Relaxed structures from a DFT study of interstitial H in amorphous In-Ga-Zn oxide (In:Ga:Zn = 1:3:6)

They can include metastable forms and reference structures, such as a clean host or a free molecule. Learned potentials proposed many of the starting structures, and made any amorphous part.

A periodic cell (Ga21In7O84Zn42), relaxed in r2SCAN:
154
Lattice="12.4841 0 0 0 12.4841 0 0 0 12.4841" pbc="T T T"
O 6.898 2.978 0.083
Zn 1.113 5.173 0.128
Ga 3.592 7.53 0.06
O 0.454 10.83 0.386
Zn 11.346 3.736 0.549
Zn 6.234 4.717 0.564
Zn 2.263 11.536 0.671
O 9.688 2.719 0.828
O 1.553 0.86 0.936
O 2.472 6.191 1.034
O 8.101 0.238 1.279
O 11.295 0.455 1.255
In 10.683 6.96 1.343
O 9.086 5.58 1.383
O 0.207 8.136 1.437
O 4.734 1.332 1.509
O 6.174 10.25 1.468
Zn 6.627 1.714 1.568
O 0.613 3.862 1.555
Zn 3.865 3.108 1.657
O 4.485 7.625 1.672
Ga 9.697 1.144 1.826
O 5.222 4.547 2.205
O 10.162 8.79 2.225
Ga 0.444 0.248 2.318
Zn 1.173 6.766 2.439
Ga 5.652 8.784 2.421
Zn 3.88 5.913 2.466
Zn 7.316 11.38 2.621
Zn 8.85 4.205 2.677
O 2.356 11.653 2.675
Zn 4.006 0.099 2.859
O 7.2 7.965 2.887
O 7.563 2.616 2.996
In 12.067 9.232 3.099
Ga 1.183 3.252 3.167
O 11.827 6.467 3.158
O 3.019 3.23 3.426
Ga 8.775 8.845 3.384
O 12.11 11.338 3.431
O 5.85 12.241 3.446
O 0.42 1.633 3.567
O 10.525 3.703 3.601
O 9.747 0.828 3.652
Zn 6.226 3.871 3.812
O 2.622 6.564 3.838
O 8.588 10.616 3.814
O 4.858 9.236 4.007
Zn 11.168 2.033 4.346
O 7.784 4.922 4.349
Ga 11.504 5.076 4.256
O 1.436 9.129 4.338
Zn 1.616 11.095 4.309
Zn 7.243 6.712 4.361
Zn 10.307 11.438 4.35
Zn 8.214 1.669 4.54
Zn 3.186 8.403 4.456
O 0.737 4.407 4.634
O 8.896 7.653 4.786
O 3.835 0.766 4.897
Ga 3.659 2.628 5.081
O 11.336 8.941 5.059
Ga 5.483 12.449 5.192
O 5.403 3.14 5.4
Ga 1.861 5.779 5.353
Ga 10.423 7.524 5.715
O 7.095 0.628 5.862
O 10.691 5.631 5.866
In 5.787 9.194 5.859
Zn 8.824 4.754 5.992
O 8.664 2.804 6.148
O 6.413 7.137 6.114
Zn 0.533 8.847 6.103
O 1.399 11.559 6.074
O 11.349 1.718 6.209
O 3.297 5.189 6.33
O 0.697 6.854 6.295
O 10.242 11.364 6.332
O 2.404 2.458 6.436
O 3.9 8.216 6.369
O 5.039 11.103 6.364
Zn 2.553 0.431 6.626
Zn 6.721 2.479 6.71
Zn 4.704 6.411 6.839
Zn 12.132 11.9 6.838
O 7.538 9.668 6.908
Zn 0.481 2.386 6.975
In 8.202 11.672 7.016
Ga 9.927 2.073 7.325
Zn 12.066 5.788 7.455
O 9.969 7.911 7.467
In 7.905 7.531 7.627
Zn 10.321 9.785 7.645
Zn 2.668 4.014 7.714
O 12.287 9.878 7.668
O 8.393 5.423 7.825
O 0.697 4.126 7.895
Zn 3.221 8.916 7.943
O 3.899 0.547 8.031
O 0.508 0.709 8.073
O 9.131 0.684 8.197
Ga 4.96 11.538 8.184
O 6.716 2.72 8.574
O 10.488 3.225 8.629
O 5.387 6.039 8.628
O 6.723 11.842 8.654
Zn 5.729 4.241 8.833
O 1.76 8.11 8.816
O 4.267 10.073 9.024
Ga 9.483 4.7 9.099
O 3.793 3.508 9.213
O 11.154 5.699 9.249
Ga 0.535 9.427 9.276
O 9.434 10.459 9.326
Ga 3.735 1.653 9.495
O 7.256 8.261 9.462
Zn 7.416 10.166 9.537
Ga 0.913 0.109 9.736
Zn 6.917 1.111 9.658
Zn 10.034 12.389 9.678
In 12.341 3.94 9.793
O 1.529 10.852 9.905
Zn 2.14 6.936 10.241
O 2.172 1.264 10.43
In 5.756 7.179 10.39
O 5.145 1.115 10.517
O 11.725 0.002 10.571
O 1.467 5.17 10.642
O 11.92 8.732 10.608
Zn 3.199 10.098 10.692
Zn 11.269 6.818 10.828
O 9.004 4.354 10.855
Zn 9.932 9.343 10.939
O 8.502 1.068 10.974
Zn 3.35 4.435 10.952
O 3.9 6.323 11.086
O 6.985 10.989 11.336
O 12.254 2.895 11.491
O 2.289 8.514 11.621
O 4.932 8.756 11.606
Ga 8.55 2.818 11.796
O 6.681 5.995 11.793
O 9.723 7.596 11.771
Zn 8.558 6.039 12.025
O 9.869 11.022 12.038
Zn 1.451 2.236 12.139
O 3.913 11.36 12.141
Ga 8.311 12.002 12.056
Zn 4.278 1.019 12.169
O 3.282 3.085 12.312
Zn 0.541 9.012 12.275
Ga 5.523 10.366 12.262
Ga 11.539 11.831 12.285
O 11.7 5.691 12.418

A periodic cell (Ga21HIn7O84Zn42, charge +1), relaxed in r2SCAN:
155
Lattice="12.4841 0 0 0 12.4841 0 0 0 12.4841" pbc="T T T"
O 6.906 2.962 0.044
Zn 1.166 5.111 0.126
Ga 3.621 7.515 0.068
O 0.43 10.795 0.435
Zn 11.39 3.665 0.512
Zn 6.218 4.692 0.54
O 9.682 2.764 0.826
Zn 2.267 11.465 0.797
O 2.478 6.184 1.044
O 1.563 0.796 1.109
O 11.2 0.491 1.184
O 8.1 0.238 1.265
In 10.754 6.872 1.318
H 9.923 9.505 1.312
O 9.079 5.641 1.414
O 0.172 8.131 1.411
O 4.766 1.283 1.482
Zn 6.637 1.727 1.545
O 0.631 3.82 1.546
O 6.138 10.299 1.499
Zn 3.869 3.043 1.668
O 4.498 7.612 1.692
Ga 9.628 1.209 1.846
O 10.115 8.896 2.054
O 5.221 4.511 2.19
Ga 0.231 0.372 2.304
Zn 1.191 6.755 2.43
Ga 5.624 8.813 2.431
Zn 3.893 5.892 2.476
O 2.783 11.23 2.644
Zn 7.351 11.391 2.612
Zn 8.851 4.24 2.685
Zn 4.205 12.424 2.791
O 7.191 8.012 2.893
O 7.614 2.607 2.966
In 12.244 9.306 3.059
Ga 1.188 3.264 3.185
O 11.832 6.502 3.151
O 3.02 3.206 3.426
Ga 8.755 8.86 3.384
O 12.141 11.386 3.363
O 6.011 12.357 3.505
O 0.342 1.687 3.591
O 10.526 3.744 3.6
O 9.755 0.833 3.659
Zn 6.229 3.839 3.798
O 2.633 6.596 3.836
O 8.669 10.622 3.753
O 4.893 9.265 4.037
Zn 1.799 11.201 4.223
Ga 11.518 5.102 4.259
Zn 7.285 6.71 4.334
Zn 11.104 2.096 4.409
O 7.763 4.906 4.354
Zn 3.219 8.433 4.45
O 1.484 9.199 4.355
Zn 10.359 11.443 4.372
Zn 8.174 1.635 4.539
O 9.081 7.504 4.531
O 0.756 4.453 4.62
O 3.832 0.704 4.883
O 11.327 9.014 4.924
Ga 3.666 2.562 5.057
Ga 5.496 12.464 5.23
O 5.408 3.094 5.381
Ga 1.872 5.828 5.363
Ga 10.498 7.546 5.641
O 7.103 0.644 5.917
O 10.714 5.642 5.867
In 5.817 9.19 5.88
O 1.341 11.664 5.94
Zn 8.848 4.76 5.978
O 8.688 2.808 6.133
O 6.488 7.14 6.099
Zn 0.527 8.928 6.058
O 11.363 1.688 6.245
O 0.653 6.909 6.247
O 10.244 11.382 6.338
O 2.42 2.453 6.427
O 3.293 5.238 6.355
O 3.943 8.205 6.371
O 5.076 11.097 6.388
Zn 2.542 0.419 6.654
Zn 6.738 2.507 6.721
Zn 4.755 6.406 6.83
Zn 12.123 11.978 6.799
O 7.603 9.653 6.865
Zn 0.501 2.387 6.987
In 8.197 11.671 7.032
Ga 9.922 2.08 7.335
Zn 12.092 5.798 7.448
O 9.988 7.951 7.365
In 7.945 7.516 7.645
Zn 10.337 9.814 7.646
O 12.308 9.892 7.637
Zn 2.696 4.008 7.699
O 8.439 5.424 7.822
O 0.715 4.131 7.889
Zn 3.26 8.856 7.964
O 3.88 0.51 8.053
O 0.552 0.702 8.098
O 9.113 0.695 8.202
Ga 4.963 11.517 8.209
O 6.753 2.728 8.589
O 5.422 6.032 8.625
O 10.507 3.202 8.653
O 6.733 11.811 8.675
O 1.774 8.066 8.806
Zn 5.727 4.225 8.859
O 4.281 10.041 9.042
Ga 9.512 4.69 9.102
O 3.792 3.476 9.22
O 11.182 5.687 9.242
Ga 0.551 9.391 9.235
O 9.458 10.466 9.355
Ga 3.73 1.622 9.517
O 7.301 8.25 9.475
Zn 7.428 10.154 9.567
Zn 6.942 1.1 9.65
Zn 10.036 12.433 9.668
Ga 0.916 0.07 9.759
In 12.375 3.918 9.797
O 1.519 10.81 9.908
Zn 2.171 6.908 10.244
In 5.779 7.167 10.393
O 5.17 1.092 10.502
O 2.202 1.172 10.501
O 1.493 5.143 10.642
O 11.939 8.704 10.579
O 11.707 12.408 10.585
Zn 3.195 10.097 10.697
Zn 11.308 6.787 10.823
O 9.035 4.353 10.86
Zn 9.961 9.3 10.887
O 8.558 1.021 10.984
Zn 3.365 4.399 10.966
O 3.925 6.294 11.101
O 7.005 10.958 11.362
O 12.317 2.82 11.477
O 2.314 8.492 11.622
O 4.967 8.728 11.632
Ga 8.566 2.81 11.777
O 6.703 5.977 11.788
O 9.777 7.582 11.806
Zn 8.573 6.034 12.034
O 3.901 11.339 12.137
Ga 8.344 11.959 12.069
Zn 4.309 0.926 12.152
Zn 1.485 2.136 12.207
Zn 0.569 9.006 12.233
O 9.857 10.866 12.206
O 3.27 3.052 12.331
Ga 5.518 10.358 12.27
Ga 11.512 11.767 12.294
O 11.741 5.628 12.389

A periodic cell (Ga21HIn7O84Zn42, charge +1), relaxed in HSE06:
155
Lattice="12.4841 0 0 0 12.4841 0 0 0 12.4841" pbc="T T T"
O 6.919 2.978 0.042
Zn 1.284 4.955 0.122
Ga 3.618 7.503 0.053
O 0.442 10.798 0.395
Zn 11.388 3.73 0.539
Zn 6.228 4.702 0.549
O 9.7 2.745 0.814
Zn 2.253 11.444 0.822
O 2.474 6.215 1.026
O 1.546 0.787 1.108
O 8.093 0.246 1.25
O 11.196 0.46 1.188
In 10.792 6.861 1.307
H 9.938 9.471 1.322
O 4.727 1.336 1.407
O 9.145 5.606 1.404
O 0.174 8.142 1.438
Zn 6.628 1.75 1.539
O 6.195 10.238 1.488
Zn 3.816 3.08 1.611
O 0.516 3.971 1.704
O 4.502 7.623 1.67
Ga 9.632 1.198 1.828
O 10.117 8.86 2.055
O 5.196 4.511 2.178
Ga 0.221 0.349 2.306
Zn 3.876 5.912 2.448
Zn 1.161 6.679 2.393
Ga 5.645 8.78 2.437
Zn 7.339 11.398 2.599
Zn 8.854 4.254 2.717
O 2.776 11.28 2.661
Zn 4.146 0.054 2.804
O 7.201 7.959 2.875
O 7.593 2.623 2.965
In 12.256 9.257 3.107
Ga 1.169 3.256 3.225
O 11.816 6.523 3.178
O 12.139 11.348 3.349
O 3 3.169 3.417
Ga 8.744 8.838 3.356
O 5.982 12.379 3.452
O 9.753 0.831 3.639
O 0.329 1.666 3.585
O 10.494 3.75 3.679
O 8.661 10.6 3.714
Zn 6.214 3.854 3.789
O 2.62 6.583 3.834
O 4.921 9.22 4.042
Zn 1.782 11.185 4.236
Ga 11.528 5.105 4.262
Zn 11.103 2.08 4.415
O 7.75 4.912 4.362
Zn 7.284 6.719 4.372
Zn 3.225 8.41 4.45
O 1.496 9.198 4.387
Zn 10.341 11.427 4.351
Zn 8.192 1.654 4.523
O 9.058 7.537 4.562
O 0.749 4.444 4.665
O 3.851 0.72 4.873
O 11.34 8.991 4.952
Ga 3.663 2.571 5.052
Ga 5.507 12.457 5.189
O 5.398 3.104 5.374
Ga 1.877 5.824 5.367
Ga 10.479 7.543 5.653
O 7.111 0.626 5.878
O 10.719 5.657 5.868
In 5.816 9.194 5.892
O 1.352 11.684 5.95
Zn 8.862 4.748 5.974
O 8.687 2.798 6.137
O 6.49 7.158 6.125
Zn 0.528 8.895 6.088
O 11.357 1.68 6.255
O 0.676 6.894 6.275
O 10.233 11.381 6.322
O 2.421 2.451 6.419
O 3.295 5.24 6.363
O 3.958 8.212 6.38
O 5.08 11.109 6.362
Zn 2.552 0.433 6.659
Zn 6.736 2.488 6.691
Zn 12.133 11.974 6.801
Zn 4.753 6.413 6.852
O 7.584 9.68 6.881
Zn 0.494 2.379 7.004
In 8.2 11.682 7.019
Ga 9.922 2.079 7.34
Zn 12.092 5.771 7.443
O 9.965 7.961 7.367
Zn 10.334 9.819 7.636
O 12.301 9.905 7.648
Zn 2.675 4.003 7.688
In 7.946 7.515 7.652
O 8.446 5.429 7.819
O 0.703 4.109 7.908
Zn 3.27 8.892 7.956
O 3.887 0.512 8.072
O 0.564 0.703 8.111
O 9.125 0.684 8.195
Ga 4.977 11.527 8.18
O 6.728 2.703 8.557
O 10.501 3.209 8.648
O 5.432 6.01 8.634
O 6.736 11.823 8.662
Zn 5.723 4.203 8.848
O 1.787 8.116 8.799
O 4.296 10.07 9.03
Ga 9.512 4.695 9.1
O 3.784 3.462 9.214
O 11.17 5.69 9.243
Ga 0.552 9.414 9.242
O 9.46 10.46 9.357
Ga 3.74 1.619 9.532
O 7.283 8.245 9.46
Zn 7.434 10.154 9.543
Zn 6.959 1.102 9.636
Zn 10.038 12.417 9.671
Ga 0.925 0.072 9.763
In 12.363 3.952 9.815
O 1.53 10.823 9.907
Zn 2.157 6.951 10.24
In 5.799 7.136 10.391
O 2.23 1.151 10.523
O 5.187 1.151 10.526
O 1.461 5.2 10.576
O 11.956 8.708 10.582
O 11.717 12.429 10.588
Zn 3.205 10.08 10.679
Zn 11.348 6.779 10.836
O 9.025 4.348 10.85
Zn 3.327 4.452 10.873
Zn 9.982 9.292 10.889
O 8.554 1.022 10.985
O 3.928 6.315 11.071
O 7.002 10.964 11.355
O 12.327 2.876 11.501
O 2.326 8.508 11.623
O 4.983 8.69 11.601
Ga 8.578 2.812 11.783
O 6.721 5.999 11.814
O 9.802 7.574 11.806
Zn 8.595 6.033 12.043
Zn 4.451 0.664 12.146
Ga 8.346 11.959 12.062
Zn 1.473 2.08 12.174
O 9.861 10.878 12.184
O 3.934 11.245 12.173
Zn 0.578 8.991 12.253
Ga 5.57 10.266 12.272
Ga 11.518 11.765 12.284
O 2.928 3.412 12.437
O 11.813 5.653 12.394

A periodic cell (Ga21HIn7O84Zn42, charge +1), relaxed in r2SCAN:
155
Lattice="12.4841 0 0 0 12.4841 0 0 0 12.4841" pbc="T T T"
O 6.813 3.019 0.109
Ga 3.618 7.553 0.079
Zn 1.143 5.175 0.184
O 0.424 10.864 0.32
Zn 11.354 3.728 0.546
Zn 6.165 4.767 0.596
O 9.645 2.809 0.83
Zn 2.247 11.467 0.807
O 1.559 0.805 1.127
O 2.491 6.204 1.062
O 8.079 0.266 1.216
O 11.183 0.516 1.176
O 9.078 5.644 1.428
In 10.729 6.947 1.359
O 0.239 8.158 1.435
O 4.74 1.267 1.502
O 0.654 3.769 1.515
O 6.089 10.332 1.503
Zn 6.601 1.719 1.578
Zn 3.875 3.043 1.673
O 4.492 7.638 1.706
Ga 9.602 1.234 1.803
O 5.197 4.525 2.236
O 10.214 8.796 2.213
Ga 0.21 0.345 2.289
Ga 5.643 8.824 2.434
Zn 3.895 5.92 2.49
Zn 1.229 6.842 2.466
O 2.792 11.211 2.641
Zn 7.373 11.372 2.568
Zn 8.833 4.242 2.682
Zn 4.226 12.393 2.817
O 7.206 8.002 2.863
O 7.591 2.613 2.978
In 12.09 9.239 3.112
Ga 1.205 3.208 3.159
O 11.87 6.513 3.203
Ga 8.806 8.827 3.345
O 3.03 3.172 3.429
O 12.13 11.357 3.351
O 10.551 3.744 3.508
O 6.064 12.378 3.506
O 9.723 0.876 3.615
O 0.336 1.652 3.585
O 8.646 10.603 3.747
Zn 6.229 3.85 3.815
O 2.657 6.6 3.862
O 4.91 9.262 4.049
Ga 11.562 5.054 4.221
Zn 1.737 11.147 4.182
Zn 10.3 11.53 4.22
O 7.763 4.927 4.346
Zn 7.242 6.725 4.316
O 1.441 9.15 4.335
Zn 11.094 2.109 4.358
Zn 3.219 8.46 4.448
Zn 8.114 1.58 4.522
O 0.783 4.393 4.603
O 8.957 7.581 4.704
O 3.893 0.695 4.896
Ga 3.696 2.553 5.055
O 11.342 8.89 5.111
Ga 5.552 12.429 5.238
Ga 1.901 5.759 5.34
O 5.429 3.087 5.396
Ga 10.464 7.364 5.644
O 10.728 5.521 5.861
In 5.828 9.191 5.894
O 1.374 11.694 5.902
O 7.145 0.595 5.966
Zn 8.808 4.732 5.968
O 8.657 2.792 6.112
O 6.442 7.123 6.101
Zn 0.644 8.779 6.087
O 11.361 1.839 6.204
O 10.284 11.491 6.204
O 3.317 5.187 6.34
O 0.694 6.804 6.273
O 2.453 2.439 6.426
O 3.921 8.225 6.389
O 5.072 11.087 6.404
Zn 2.624 0.395 6.596
Zn 6.73 2.466 6.729
Zn 4.719 6.414 6.841
O 7.64 9.657 6.844
Zn 12.185 11.945 6.812
Zn 0.547 2.361 6.943
Zn 10.512 9.708 6.86
In 8.278 11.642 7.142
Ga 9.902 2.059 7.267
O 9.989 7.928 7.386
Zn 12.113 5.73 7.461
In 7.927 7.485 7.596
O 12.355 9.882 7.566
Zn 2.71 3.99 7.702
O 8.476 5.385 7.82
O 0.718 4.085 7.921
Zn 3.236 8.888 7.981
O 3.891 0.521 8.062
O 0.504 0.724 8.081
O 9.227 0.662 8.235
Ga 4.97 11.525 8.219
O 6.765 2.721 8.592
O 5.364 5.983 8.626
O 6.743 11.803 8.707
O 10.409 2.997 8.837
O 1.739 8.091 8.811
H 9.452 9.228 8.823
Zn 5.695 4.189 8.852
Ga 9.495 4.63 9.137
O 4.251 10.075 9.065
O 3.772 3.476 9.245
O 11.169 5.604 9.245
Ga 0.473 9.398 9.222
O 9.339 10.042 9.34
O 7.155 8.213 9.377
Ga 3.708 1.623 9.531
Zn 7.313 10.095 9.625
Ga 0.899 0.106 9.74
Zn 6.892 1.105 9.66
Zn 10.235 1.094 9.845
In 12.439 3.925 9.843
O 1.443 10.832 9.88
Zn 2.144 6.95 10.265
In 5.721 7.137 10.383
O 5.146 1.107 10.526
O 2.17 1.212 10.497
O 11.711 0.146 10.58
O 11.928 8.676 10.597
O 1.481 5.174 10.687
Zn 3.123 10.145 10.692
Zn 11.277 6.759 10.83
O 8.969 4.415 10.884
O 8.528 1.192 10.989
Zn 3.347 4.409 10.997
O 3.888 6.307 11.117
Zn 9.986 9.317 11.092
O 6.973 11.009 11.36
O 12.238 2.823 11.496
O 2.31 8.527 11.627
O 4.977 8.735 11.64
O 6.66 6.017 11.826
O 9.768 7.556 11.819
Ga 8.461 2.934 11.853
O 9.852 11.027 12.02
Ga 8.331 12.043 11.99
Zn 8.521 6.091 12.09
O 3.868 11.358 12.121
Zn 4.25 0.951 12.168
Ga 11.503 11.851 12.228
Zn 1.429 2.169 12.255
O 3.253 3.038 12.34
Zn 0.552 9.029 12.258
Ga 5.483 10.382 12.269
O 11.726 5.656 12.44

A periodic cell (Ga21HIn7O84Zn42, charge +1), relaxed in HSE06:
155
Lattice="12.4841 0 0 0 12.4841 0 0 0 12.4841" pbc="T T T"
O 6.827 3.022 0.101
Ga 3.624 7.56 0.071
Zn 1.145 5.172 0.188
O 0.428 10.867 0.3
Zn 11.359 3.733 0.548
Zn 6.171 4.759 0.594
O 9.658 2.789 0.817
Zn 2.245 11.459 0.823
O 1.548 0.798 1.122
O 2.487 6.22 1.057
O 8.084 0.268 1.206
O 11.179 0.495 1.183
O 9.107 5.633 1.429
In 10.742 6.941 1.361
O 4.749 1.277 1.498
O 0.651 3.777 1.526
O 0.244 8.174 1.45
O 6.098 10.31 1.491
Zn 6.613 1.727 1.568
Zn 3.874 3.043 1.669
O 4.486 7.652 1.698
Ga 9.606 1.225 1.796
O 5.188 4.53 2.23
O 10.225 8.774 2.214
Ga 0.207 0.336 2.285
Ga 5.649 8.816 2.433
Zn 3.893 5.935 2.473
Zn 1.242 6.859 2.473
Zn 7.367 11.371 2.552
Zn 8.837 4.258 2.708
O 2.785 11.233 2.656
O 7.208 7.988 2.848
Zn 4.216 12.418 2.824
O 7.583 2.625 2.98
In 12.081 9.227 3.125
Ga 1.203 3.203 3.158
O 11.879 6.513 3.196
Ga 8.801 8.819 3.318
O 12.132 11.341 3.344
O 3.022 3.154 3.428
O 10.555 3.76 3.522
O 6.056 12.354 3.503
O 9.725 0.882 3.607
O 0.331 1.648 3.57
O 8.656 10.594 3.707
Zn 6.225 3.858 3.815
O 2.669 6.598 3.869
O 4.931 9.231 4.058
Ga 11.573 5.066 4.219
Zn 1.713 11.125 4.188
Zn 10.291 11.53 4.217
Zn 7.239 6.742 4.335
O 1.438 9.133 4.339
Zn 11.099 2.113 4.35
O 7.753 4.941 4.353
Zn 8.126 1.597 4.518
Zn 3.226 8.454 4.464
O 0.789 4.399 4.591
O 8.95 7.599 4.691
O 3.912 0.705 4.898
Ga 3.695 2.556 5.052
O 11.341 8.869 5.116
Ga 5.561 12.423 5.231
Ga 1.914 5.749 5.337
O 5.421 3.095 5.394
Ga 10.433 7.368 5.649
O 10.729 5.536 5.851
In 5.83 9.198 5.905
O 1.392 11.69 5.914
O 7.148 0.592 5.951
Zn 8.806 4.731 5.972
O 8.647 2.795 6.117
O 6.446 7.142 6.118
Zn 0.632 8.738 6.086
O 11.351 1.895 6.2
O 10.281 11.483 6.2
O 3.322 5.189 6.348
O 0.713 6.777 6.284
O 2.447 2.434 6.416
O 3.935 8.237 6.407
O 5.077 11.093 6.404
Zn 2.652 0.395 6.572
Zn 6.724 2.457 6.723
O 7.629 9.681 6.849
Zn 12.206 11.897 6.83
Zn 4.718 6.425 6.866
Zn 10.507 9.704 6.862
Zn 0.542 2.336 6.966
In 8.273 11.654 7.13
Ga 9.9 2.066 7.264
Zn 12.109 5.695 7.445
O 9.953 7.931 7.381
In 7.912 7.483 7.613
O 12.35 9.859 7.568
Zn 2.698 3.981 7.691
O 8.487 5.394 7.824
O 0.712 4.066 7.94
Zn 3.252 8.916 7.993
O 3.894 0.525 8.063
O 0.46 0.711 8.093
O 9.24 0.654 8.213
Ga 4.978 11.539 8.215
O 6.74 2.715 8.583
O 5.371 5.983 8.644
O 6.747 11.813 8.7
O 10.392 2.997 8.836
O 1.758 8.105 8.812
H 9.442 9.207 8.825
Zn 5.669 4.179 8.864
Ga 9.493 4.627 9.139
O 4.253 10.107 9.072
O 3.757 3.47 9.243
O 11.166 5.597 9.247
Ga 0.479 9.392 9.223
O 9.336 10.015 9.344
O 7.129 8.216 9.367
Ga 3.701 1.62 9.531
Zn 7.316 10.1 9.615
Ga 0.883 0.106 9.744
Zn 6.878 1.113 9.665
Zn 10.228 1.089 9.83
In 12.44 3.951 9.854
O 1.43 10.836 9.87
Zn 2.159 6.966 10.27
In 5.732 7.129 10.397
O 5.133 1.117 10.531
O 2.164 1.202 10.486
O 11.706 0.163 10.596
O 11.94 8.67 10.597
O 1.476 5.195 10.685
Zn 3.113 10.169 10.691
Zn 11.276 6.761 10.832
O 8.96 4.411 10.88
O 8.525 1.189 10.985
Zn 3.328 4.413 10.987
O 3.895 6.31 11.119
Zn 9.992 9.314 11.093
O 6.973 11.01 11.359
O 12.254 2.849 11.492
O 2.319 8.538 11.629
O 4.987 8.727 11.635
O 6.667 6.03 11.842
O 9.774 7.555 11.824
Ga 8.473 2.929 11.851
O 9.852 11.03 12.013
Ga 8.332 12.041 11.983
Zn 8.53 6.091 12.103
O 3.876 11.35 12.132
Zn 4.247 0.937 12.173
Zn 1.431 2.158 12.246
Ga 11.502 11.848 12.229
O 3.239 3.051 12.339
Zn 0.559 9.028 12.265
Ga 5.489 10.37 12.264
O 11.732 5.667 12.444

A periodic cell (Ga21HIn7O84Zn42, charge +1), relaxed in r2SCAN:
155
Lattice="12.4841 0 0 0 12.4841 0 0 0 12.4841" pbc="T T T"
O 6.923 3.028 0.104
O 11.722 5.572 0.132
Ga 3.583 7.556 0.058
Zn 1.352 4.935 0.162
O 0.451 10.806 0.357
Zn 6.286 4.795 0.575
Zn 11.441 3.575 0.682
Zn 2.248 11.491 0.671
O 1.552 0.83 0.91
O 9.691 2.738 0.864
O 2.449 6.283 1.043
O 8.092 0.254 1.296
O 11.322 0.505 1.274
O 9.008 5.658 1.324
O 4.699 1.39 1.433
In 10.617 6.996 1.369
O 0.052 8.143 1.394
O 6.306 10.162 1.476
Zn 6.617 1.751 1.577
Zn 3.864 3.168 1.593
O 4.585 7.598 1.625
O 0.584 3.945 1.712
Ga 9.694 1.142 1.835
O 5.234 4.581 2.187
Ga 0.474 0.248 2.338
Zn 3.868 5.939 2.448
Zn 1.099 6.747 2.367
O 10.067 8.742 2.408
Ga 5.687 8.757 2.468
Zn 8.872 4.232 2.611
Zn 7.355 11.363 2.643
O 2.334 11.687 2.682
Zn 3.975 0.173 2.839
O 7.572 2.648 2.984
O 7.206 8.021 3.139
Ga 1.223 3.246 3.249
O 11.801 6.506 3.181
In 12.02 9.191 3.156
O 3.059 3.253 3.42
O 12.096 11.319 3.433
O 5.848 12.276 3.364
O 0.447 1.623 3.597
O 10.522 3.734 3.596
O 9.757 0.85 3.658
Ga 8.778 8.864 3.68
Zn 6.251 3.92 3.785
O 2.588 6.585 3.805
O 8.57 10.665 3.95
O 4.799 9.283 3.981
Zn 11.181 2.062 4.331
O 7.847 4.937 4.324
Ga 11.519 5.092 4.255
O 1.392 9.138 4.341
Zn 1.599 11.095 4.314
Zn 3.15 8.411 4.425
Zn 10.327 11.492 4.369
Zn 8.228 1.714 4.527
Zn 7.249 6.68 4.494
O 0.733 4.411 4.693
O 3.884 0.817 4.861
Ga 3.714 2.682 5.073
Ga 5.516 12.462 5.126
O 8.844 7.704 5.165
O 11.308 8.912 5.156
Ga 1.872 5.808 5.335
O 5.45 3.203 5.396
O 7.105 0.653 5.827
In 5.745 9.211 5.835
O 10.724 5.622 5.901
Ga 10.487 7.5 5.916
Zn 8.853 4.75 5.984
O 8.699 2.812 6.145
Zn 0.556 8.858 6.133
O 1.434 11.629 6.063
O 11.381 1.709 6.19
O 6.346 7.164 6.158
O 3.297 5.19 6.305
O 0.711 6.862 6.315
O 3.852 8.236 6.343
O 5.052 11.14 6.325
O 2.446 2.472 6.414
O 10.253 11.401 6.352
Zn 2.643 0.458 6.577
Zn 6.746 2.499 6.694
Zn 12.168 11.965 6.824
Zn 4.656 6.432 6.854
O 7.512 9.69 6.908
Zn 0.525 2.369 6.955
In 8.197 11.692 6.984
Ga 9.961 2.059 7.309
Zn 12.163 5.651 7.407
In 7.904 7.592 7.581
O 12.331 9.964 7.643
Zn 2.708 4.006 7.696
O 10.075 7.947 7.749
Zn 10.367 9.9 7.697
O 8.421 5.472 7.799
O 0.745 4.072 7.933
Zn 3.243 8.934 7.942
O 3.94 0.577 8.032
O 0.486 0.754 8.106
O 9.116 0.707 8.194
Ga 4.984 11.555 8.152
O 6.776 2.757 8.559
O 10.515 3.2 8.629
O 5.357 6.042 8.627
O 6.739 11.867 8.639
Zn 5.784 4.269 8.82
O 1.765 8.189 8.832
O 4.311 10.087 9.004
Ga 9.474 4.655 9.056
O 3.836 3.523 9.204
O 11.153 5.666 9.175
Ga 0.613 9.579 9.25
O 7.268 8.28 9.444
O 9.434 10.527 9.365
Ga 3.792 1.673 9.502
Zn 7.421 10.188 9.52
Zn 6.988 1.135 9.614
Zn 10.772 7.44 9.734
Zn 10.055 12.459 9.68
Ga 0.942 0.171 9.75
In 12.35 3.944 9.822
O 1.631 10.947 9.915
Zn 2.048 6.999 10.276
O 2.233 1.304 10.435
In 5.748 7.198 10.357
O 5.214 1.173 10.526
O 11.889 8.905 10.481
O 11.747 0.031 10.584
O 1.41 5.23 10.642
Zn 3.263 10.077 10.692
O 9.048 4.356 10.833
Zn 3.351 4.529 10.829
O 8.532 1.099 10.986
Zn 9.912 9.472 11.048
O 3.873 6.393 11.056
O 7 11.013 11.342
O 12.302 2.902 11.53
O 9.806 7.569 11.51
O 2.267 8.569 11.649
O 4.923 8.773 11.569
H 11.425 5.797 11.726
O 6.707 6.006 11.727
Ga 8.567 2.853 11.811
Zn 8.592 6.078 11.905
Zn 1.519 2.179 12.102
O 9.882 11.077 12.128
Ga 8.314 12.044 12.065
Zn 4.49 0.73 12.162
Zn 0.462 8.98 12.225
O 3.971 11.293 12.217
Ga 5.605 10.293 12.299
Ga 11.577 11.88 12.304
O 2.976 3.505 12.42
